Relaxed structures from a DFT study of C on Si's site at the 30° Shockley partial in Si (Fd-3m)

They can include metastable forms and reference structures, such as a clean host or a free molecule. Learned potentials proposed many of the starting structures, and made any amorphous part.

The defect in the dipole's cell (CSi575), relaxed in r2SCAN:
576
Lattice="20.5541 -18.8822 0.9265 19.5229 18.8822 -0.7957 0 0 15.3992" pbc="T T T"
Si 11.992 9.039 -0.327
Si 27.567 9.824 -0.261
Si 16.502 5.889 -0.153
Si 25.388 6.66 -0.178
Si 25.365 9.012 -0.184
Si 14.234 9.814 -0.206
Si 14.256 12.183 -0.184
Si 16.555 3.532 -0.086
Si 23.234 3.526 -0.076
Si 23.176 5.879 -0.127
Si 18.728 6.667 -0.124
Si 18.708 9.024 -0.139
Si 20.932 9.804 -0.134
Si 20.939 12.161 -0.104
Si 23.16 12.945 -0.13
Si 16.5 12.955 -0.116
Si 23.192 15.303 -0.064
Si 21.026 2.739 -0.049
Si 16.555 15.314 -0.041
Si 18.797 16.107 -0.016
Si 12.382 -0.411 0.141
Si 18.92 -0.399 0.081
Si 14.555 0.39 0.067
Si 21.126 0.385 0.06
Si 25.763 -2.736 0.232
Si 30.302 -3.314 0.345
Si 12.423 -2.779 0.266
Si 10.288 -6.035 0.437
Si 10.284 -3.727 0.438
Si 30.315 -5.747 0.454
Si 8.048 -6.727 0.558
Si 5.876 -2.775 0.673
Si 32.589 -2.693 0.823
Si 5.948 -0.392 0.851
Si 3.782 0.41 0.944
Si 39.539 -0.406 1.069
Si 37.345 0.398 1.124
Si 4.062 2.766 1.164
Si 6.331 3.534 1.243
Si 32.836 -0.365 1.304
Si 6.378 5.901 1.316
Si 33.117 3.61 1.443
Si 33.135 5.948 1.486
Si 8.628 6.658 1.512
Si 28.701 6.716 1.617
Si 28.687 9.054 1.636
Si 10.872 9.873 1.558
Si 9.185 -0.624 1.72
Si 10.951 2.695 1.68
Si 30.909 2.88 1.664
Si 26.579 3.479 1.745
Si 13.137 5.883 1.677
Si 26.523 5.851 1.714
Si 15.357 9.032 1.734
Si 28.856 -0.376 1.811
Si 24.366 2.734 1.841
Si 13.176 3.519 1.761
Si 19.846 5.879 1.81
Si 15.369 6.669 1.757
Si 22.064 6.66 1.799
Si 22.04 9.014 1.788
Si 17.59 9.81 1.783
Si 24.257 9.792 1.751
Si 24.255 12.143 1.777
Si 17.605 12.17 1.813
Si 19.836 12.952 1.83
Si 24.537 0.386 1.895
Si 17.685 2.744 1.862
Si 19.904 3.524 1.866
Si 19.883 15.311 1.903
Si 22.11 16.104 1.886
Si 15.601 -0.399 2.042
Si 22.314 -0.4 1.954
Si 11.248 0.368 2.038
Si 17.808 0.391 2.003
Si 17.959 -16.116 2.102
Si 20.186 -15.319 2.082
Si 20.185 -3.533 2.109
Si 15.727 -2.753 2.128
Si 22.404 -2.752 2.11
Si 20.238 -12.962 2.152
Si 15.822 -12.156 2.208
Si 22.469 -12.176 2.167
Si 15.824 -9.807 2.231
Si 22.49 -9.816 2.194
Si 18.04 -9.025 2.192
Si 24.724 -9.035 2.239
Si 18.02 -6.672 2.178
Si 24.716 -6.673 2.215
Si 13.571 -5.907 2.243
Si 20.238 -5.888 2.166
Si 13.528 -3.553 2.193
Si 26.915 -3.514 2.196
Si 26.947 -5.878 2.287
Si 9.169 -2.884 2.33
Si 29.138 -2.685 2.262
Si 30.895 0.616 2.254
Si 29.204 -9.838 2.391
Si 11.388 -9.069 2.351
Si 11.376 -6.73 2.372
Si 31.44 -6.612 2.428
Si 6.943 -5.959 2.503
Si 6.96 -3.619 2.549
Si 33.696 -5.892 2.655
Si 33.736 -3.529 2.73
Si 7.252 0.366 2.7
Si 36.006 -2.769 2.816
Si 2.707 -0.407 2.863
Si 0.514 0.398 2.917
Si 36.288 -0.417 3.05
Si 34.128 0.388 3.154
Si 7.476 2.708 3.151
Si 34.198 2.767 3.322
Si 32.029 6.716 3.431
Si 9.748 3.437 3.534
Si 9.753 5.831 3.472
Si 11.988 9.048 3.517
Si 29.795 3.717 3.556
Si 29.79 6.024 3.552
Si 11.986 6.662 3.57
Si 14.229 9.82 3.646
Si 27.585 9.804 3.59
Si 14.321 2.739 3.728
Si 27.662 2.757 3.701
Si 16.497 5.884 3.699
Si 23.191 5.874 3.718
Si 25.408 6.643 3.655
Si 18.725 6.664 3.728
Si 18.707 9.022 3.711
Si 25.377 9 3.657
Si 20.932 9.804 3.716
Si 14.248 12.19 3.67
Si 20.944 12.163 3.744
Si 23.169 12.944 3.72
Si 16.491 12.958 3.74
Si 27.715 0.394 3.76
Si 21.04 2.738 3.796
Si 16.55 3.525 3.767
Si 23.25 3.52 3.768
Si 16.54 15.317 3.818
Si 23.213 15.305 3.783
Si 18.782 16.107 3.842
Si 18.977 -0.395 3.911
Si 25.543 -0.397 3.889
Si 21.19 0.386 3.883
Si 21.27 -16.116 4
Si 23.514 -15.321 4.023
Si 19.063 -2.749 4.023
Si 12.231 -0.428 4.048
Si 14.446 0.388 3.951
Si 16.881 -15.312 4.052
Si 16.917 -12.957 4.116
Si 23.574 -12.961 4.095
Si 19.137 -12.171 4.087
Si 19.147 -9.814 4.114
Si 21.371 -9.032 4.116
Si 21.354 -6.676 4.1
Si 16.906 -5.891 4.104
Si 23.581 -5.897 4.125
Si 16.854 -3.538 4.051
Si 23.533 -3.541 4.056
Si 12.416 -2.775 4.124
Si 25.753 -2.744 4.087
Si 25.817 -12.185 4.159
Si 12.51 -9.835 4.248
Si 25.845 -9.818 4.178
Si 14.715 -9.029 4.166
Si 14.695 -6.679 4.156
Si 28.094 -6.654 4.239
Si 28.086 -9.035 4.291
Si 10.246 -5.918 4.295
Si 30.331 -5.83 4.334
Si 10.225 -3.556 4.301
Si 30.345 -3.444 4.259
Si 8.047 -6.731 4.411
Si 5.915 -2.793 4.516
Si 6.123 -0.429 4.639
Si 32.625 -2.73 4.656
Si 30.926 0.608 4.709
Si 3.912 0.391 4.751
Si 32.975 -0.402 5.042
Si 39.481 -0.407 4.967
Si 37.287 0.396 5.039
Si 4.079 2.756 5.005
Si 6.343 3.52 5.077
Si 6.384 5.889 5.158
Si 33.128 3.61 5.267
Si 33.138 5.947 5.332
Si 30.929 2.855 5.389
Si 8.63 6.649 5.36
Si 10.874 9.848 5.422
Si 10.923 2.683 5.544
Si 13.123 5.88 5.53
Si 28.703 6.71 5.52
Si 28.691 9.049 5.512
Si 13.159 3.508 5.614
Si 26.552 3.532 5.633
Si 26.507 5.885 5.592
Si 15.361 6.663 5.607
Si 22.071 6.656 5.645
Si 15.353 9.027 5.582
Si 22.042 9.009 5.635
Si 17.588 9.806 5.632
Si 24.262 9.775 5.598
Si 24.254 12.129 5.629
Si 28.977 -0.364 5.666
Si 17.696 2.744 5.708
Si 24.354 2.741 5.707
Si 19.914 3.523 5.713
Si 19.853 5.877 5.657
Si 17.606 12.167 5.66
Si 19.838 12.951 5.677
Si 19.889 15.31 5.746
Si 22.118 16.105 5.726
Si 15.648 -0.399 5.846
Si 22.265 -0.403 5.848
Si 17.852 0.391 5.824
Si 24.462 0.389 5.819
Si 20.177 -15.32 5.941
Si 17.948 -16.117 5.964
Si 20.233 -12.962 6.007
Si 22.464 -12.174 6.021
Si 22.487 -9.815 6.046
Si 18.039 -9.026 6.045
Si 18.016 -6.673 6.033
Si 20.234 -5.891 6.019
Si 13.537 -3.556 6.041
Si 20.182 -3.537 5.961
Si 26.918 -3.511 6.049
Si 15.735 -2.753 5.968
Si 22.399 -2.755 5.963
Si 11.09 0.35 5.987
Si 15.824 -12.156 6.055
Si 15.823 -9.807 6.082
Si 24.721 -9.034 6.091
Si 24.716 -6.671 6.065
Si 13.578 -5.909 6.086
Si 26.949 -5.878 6.136
Si 29.152 -2.69 6.107
Si 29.201 -9.85 6.245
Si 11.389 -9.071 6.178
Si 11.381 -6.733 6.174
Si 31.443 -6.652 6.305
Si 9.143 -2.875 6.307
Si 6.937 -5.964 6.357
Si 6.942 -3.625 6.426
Si 33.688 -5.894 6.518
Si 33.724 -3.526 6.602
Si 35.986 -2.763 6.68
Si 2.763 -0.405 6.666
Si 0.565 0.397 6.737
Si 7.088 0.394 6.652
Si 9.14 -0.621 6.96
Si 36.126 -0.399 6.95
Si 7.446 2.726 7.021
Si 33.91 0.419 7.073
Si 34.146 2.778 7.181
Si 9.745 5.834 7.329
Si 32.029 6.71 7.28
Si 9.732 3.444 7.391
Si 29.858 3.517 7.412
Si 29.836 5.885 7.402
Si 11.982 6.66 7.429
Si 11.988 9.045 7.382
Si 27.569 9.817 7.44
Si 16.502 5.888 7.546
Si 25.397 6.644 7.534
Si 25.37 8.999 7.52
Si 14.231 9.814 7.496
Si 14.253 12.182 7.519
Si 27.845 0.408 7.644
Si 14.335 2.739 7.572
Si 27.663 2.75 7.56
Si 16.557 3.531 7.612
Si 23.243 3.523 7.63
Si 23.181 5.875 7.576
Si 18.729 6.665 7.574
Si 18.708 9.023 7.559
Si 20.933 9.802 7.564
Si 20.939 12.16 7.594
Si 23.161 12.941 7.566
Si 16.496 12.956 7.586
Si 23.192 15.3 7.634
Si 25.64 -0.401 7.726
Si 21.034 2.737 7.654
Si 16.551 15.316 7.662
Si 18.793 16.107 7.687
Si 21.283 -16.117 7.845
Si 12.383 -0.411 7.838
Si 18.942 -0.397 7.785
Si 14.557 0.391 7.764
Si 21.157 0.385 7.769
Si 16.852 -15.322 7.909
Si 23.525 -15.325 7.865
Si 23.578 -12.965 7.94
Si 19.127 -12.177 7.94
Si 16.845 -3.536 7.903
Si 23.534 -3.538 7.906
Si 19.055 -2.751 7.875
Si 25.759 -2.75 7.941
Si 16.904 -12.964 7.968
Si 25.822 -12.193 8.004
Si 19.144 -9.818 7.966
Si 25.844 -9.823 8.027
Si 14.707 -9.036 8.018
Si 21.369 -9.034 7.968
Si 14.684 -6.685 8.01
Si 21.355 -6.676 7.95
Si 16.896 -5.891 7.957
Si 23.582 -5.895 7.975
Si 12.424 -2.779 7.965
Si 12.493 -9.824 8.099
Si 28.083 -9.038 8.142
Si 28.086 -6.657 8.093
Si 10.289 -6.037 8.137
Si 10.284 -3.728 8.137
Si 30.325 -3.442 8.114
Si 30.319 -5.83 8.19
Si 8.049 -6.732 8.258
Si 5.875 -2.775 8.371
Si 32.588 -2.715 8.528
Si 5.949 -0.393 8.55
Si 3.783 0.409 8.645
Si 39.517 -0.406 8.784
Si 37.314 0.395 8.85
Si 4.062 2.765 8.865
Si 6.331 3.533 8.944
Si 32.771 -0.379 9.018
Si 6.377 5.899 9.018
Si 33.099 3.593 9.151
Si 33.126 5.935 9.189
Si 8.627 6.654 9.216
Si 28.705 6.705 9.32
Si 28.689 9.046 9.336
Si 10.869 9.868 9.281
Si 9.186 -0.624 9.416
Si 10.951 2.695 9.379
Si 30.897 2.836 9.403
Si 13.136 5.883 9.377
Si 15.357 9.032 9.434
Si 24.257 9.792 9.449
Si 13.176 3.519 9.459
Si 26.577 3.491 9.518
Si 19.846 5.879 9.509
Si 26.521 5.859 9.453
Si 15.369 6.669 9.455
Si 22.064 6.66 9.499
Si 22.04 9.013 9.486
Si 17.591 9.809 9.481
Si 24.255 12.143 9.474
Si 17.606 12.169 9.511
Si 19.837 12.951 9.528
Si 17.686 2.743 9.56
Si 24.366 2.738 9.558
Si 19.905 3.524 9.566
Si 19.884 15.309 9.602
Si 22.111 16.103 9.583
Si 15.604 -0.399 9.738
Si 22.32 -0.4 9.694
Si 28.796 -0.395 9.699
Si 11.248 0.368 9.735
Si 17.812 0.391 9.7
Si 24.542 0.391 9.665
Si 17.952 -16.119 9.806
Si 20.181 -15.323 9.784
Si 20.181 -3.535 9.809
Si 15.728 -2.754 9.826
Si 22.399 -2.753 9.811
Si 20.234 -12.965 9.854
Si 15.816 -12.165 9.91
Si 22.465 -12.18 9.868
Si 15.819 -9.814 9.932
Si 22.485 -9.82 9.896
Si 18.036 -9.029 9.894
Si 24.718 -9.04 9.941
Si 18.017 -6.674 9.879
Si 24.707 -6.679 9.917
Si 13.571 -5.907 9.943
Si 20.236 -5.89 9.868
Si 13.529 -3.553 9.892
Si 26.898 -3.529 9.909
Si 26.936 -5.89 9.991
Si 9.169 -2.884 10.028
Si 29.123 -2.713 9.968
Si 29.201 -9.843 10.098
Si 11.387 -9.07 10.053
Si 11.376 -6.731 10.073
Si 30.842 0.577 10.066
Si 31.435 -6.619 10.171
Si 6.943 -5.958 10.2
Si 6.96 -3.619 10.246
Si 33.694 -5.897 10.362
Si 33.735 -3.534 10.436
Si 7.255 0.366 10.398
Si 36.001 -2.771 10.522
Si 2.709 -0.408 10.561
Si 0.517 0.398 10.617
Si 36.222 -0.414 10.777
Si 34.031 0.376 10.893
Si 7.477 2.708 10.85
Si 34.184 2.753 11.025
Si 32.024 6.709 11.133
Si 9.748 3.436 11.235
Si 9.754 5.829 11.174
Si 11.991 9.041 11.227
Si 29.788 3.705 11.282
Si 29.787 6.015 11.259
Si 11.988 6.656 11.274
Si 14.232 9.818 11.347
Si 27.583 9.808 11.286
Si 14.32 2.738 11.426
Si 16.496 5.884 11.397
Si 23.186 5.878 11.422
Si 18.723 6.664 11.425
Si 25.398 6.666 11.369
Si 18.707 9.022 11.409
Si 25.371 9.017 11.363
Si 20.932 9.805 11.414
Si 14.251 12.188 11.372
Si 20.945 12.163 11.442
Si 23.169 12.947 11.416
Si 16.495 12.955 11.439
Si 21.034 2.74 11.5
Si 27.686 2.688 11.459
Si 16.548 3.525 11.464
Si 23.243 3.524 11.476
Si 16.543 15.314 11.518
Si 23.214 15.306 11.48
Si 18.784 16.106 11.54
Si 18.965 -0.396 11.616
Si 14.443 0.387 11.646
Si 21.171 0.388 11.597
Si 21.272 -16.115 11.7
Si 23.515 -15.319 11.723
Si 19.058 -2.75 11.724
Si 12.229 -0.428 11.746
Si 25.595 -0.4 11.662
Si 16.871 -15.322 11.756
Si 16.909 -12.966 11.818
Si 23.576 -12.959 11.796
Si 19.13 -12.176 11.789
Si 19.143 -9.818 11.816
Si 21.369 -9.033 11.818
Si 21.352 -6.677 11.802
Si 16.903 -5.893 11.805
Si 23.578 -5.895 11.828
Si 16.85 -3.54 11.751
Si 23.517 -3.543 11.757
Si 12.416 -2.774 11.822
Si 25.731 -2.747 11.793
Si 27.832 0.29 11.763
Si 25.818 -12.182 11.86
Si 12.507 -9.84 11.949
Si 25.847 -9.812 11.88
Si 14.711 -9.033 11.867
Si 14.693 -6.682 11.857
Si 28.091 -6.647 11.944
Si 28.086 -9.03 11.996
Si 10.245 -5.916 11.993
Si 10.225 -3.554 12
Si 30.316 -3.375 11.984
Si 8.046 -6.727 12.108
Si 30.307 -5.787 12.064
Si 5.917 -2.793 12.214
Si 6.128 -0.43 12.337
Si 32.614 -2.733 12.36
Si 3.919 0.392 12.446
Si 30.654 0.497 12.607
Si 39.482 -0.408 12.66
Si 37.288 0.397 12.732
Si 4.081 2.757 12.703
Si 32.826 -0.4 12.792
Si 6.345 3.522 12.776
Si 6.387 5.892 12.858
Si 33.096 3.561 12.969
Si 33.116 5.913 13.032
Si 30.882 2.798 13.117
Si 8.633 6.651 13.06
Si 10.874 9.858 13.122
Si 10.923 2.682 13.244
Si 13.127 5.873 13.23
Si 28.696 6.724 13.214
Si 28.687 9.06 13.209
C 28.945 -0.338 13.336
Si 13.16 3.504 13.314
Si 26.553 3.54 13.331
Si 26.503 5.893 13.291
Si 15.363 6.662 13.306
Si 22.065 6.661 13.345
Si 15.356 9.026 13.282
Si 22.039 9.014 13.335
Si 17.59 9.805 13.331
Si 24.256 9.79 13.299
Si 24.251 12.14 13.33
Si 17.689 2.745 13.407
Si 24.355 2.739 13.409
Si 19.905 3.526 13.413
Si 19.848 5.881 13.356
Si 17.61 12.165 13.358
Si 19.841 12.951 13.375
Si 19.892 15.309 13.444
Si 22.121 16.106 13.425
Si 15.637 -0.4 13.545
Si 17.835 0.392 13.522
Si 24.443 0.384 13.535
Si 20.181 -15.315 13.64
Si 22.248 -0.405 13.555
Si 17.952 -16.115 13.664
Si 20.239 -12.955 13.706
Si 22.471 -12.162 13.72
Si 22.5 -9.798 13.746
Si 18.031 -9.034 13.745
Si 18.011 -6.679 13.733
Si 20.229 -5.894 13.72
Si 13.535 -3.556 13.74
Si 20.173 -3.54 13.663
Si 26.952 -3.421 13.735
Si 15.732 -2.754 13.668
Si 22.389 -2.757 13.667
Si 29.109 -2.327 13.703
Si 11.09 0.349 13.687
Si 15.806 -12.176 13.755
Si 15.813 -9.821 13.782
Si 24.738 -9.005 13.791
Si 24.742 -6.632 13.766
Si 13.576 -5.909 13.785
Si 26.985 -5.814 13.834
Si 29.205 -9.847 13.945
Si 11.388 -9.068 13.877
Si 11.379 -6.731 13.873
Si 31.441 -6.635 14.006
Si 9.143 -2.874 14.007
Si 6.936 -5.961 14.056
Si 6.942 -3.623 14.126
Si 33.69 -5.89 14.216
Si 33.724 -3.521 14.304
Si 35.989 -2.764 14.376
Si 2.772 -0.406 14.359
Si 0.578 0.399 14.425
Si 7.088 0.394 14.352
Si 36.134 -0.401 14.634
Si 9.14 -0.62 14.662
Si 7.447 2.726 14.721
Si 33.921 0.417 14.751
Si 34.155 2.775 14.878
Si 28.011 0.314 15.024
Si 9.747 5.833 15.028
Si 32.029 6.713 14.977
Si 9.733 3.444 15.091
Si 29.851 3.562 15.099
Si 29.829 5.917 15.096
Si 11.984 6.656 15.125
Si 27.702 2.683 15.191
Si 14.334 2.738 15.273
Si 25.727 -0.393 15.368
Si 21.288 -16.114 15.542
Si 16.856 -15.319 15.605
Si 23.529 -15.319 15.562
Si 23.584 -12.958 15.638
Si 19.129 -12.174 15.637
Si 21.36 -6.672 15.648
Si 16.842 -3.537 15.603
Si 23.538 -3.531 15.604
Si 19.05 -2.752 15.577
Si 16.905 -12.962 15.666
Si 25.828 -12.183 15.702
Si 19.147 -9.816 15.663
Si 25.855 -9.81 15.724
Si 14.706 -9.034 15.716
Si 21.373 -9.029 15.666
Si 14.683 -6.684 15.708
Si 16.894 -5.892 15.656
Si 23.588 -5.887 15.674
Si 12.494 -9.822 15.796
Si 28.092 -9.017 15.837
Si 28.101 -6.627 15.784
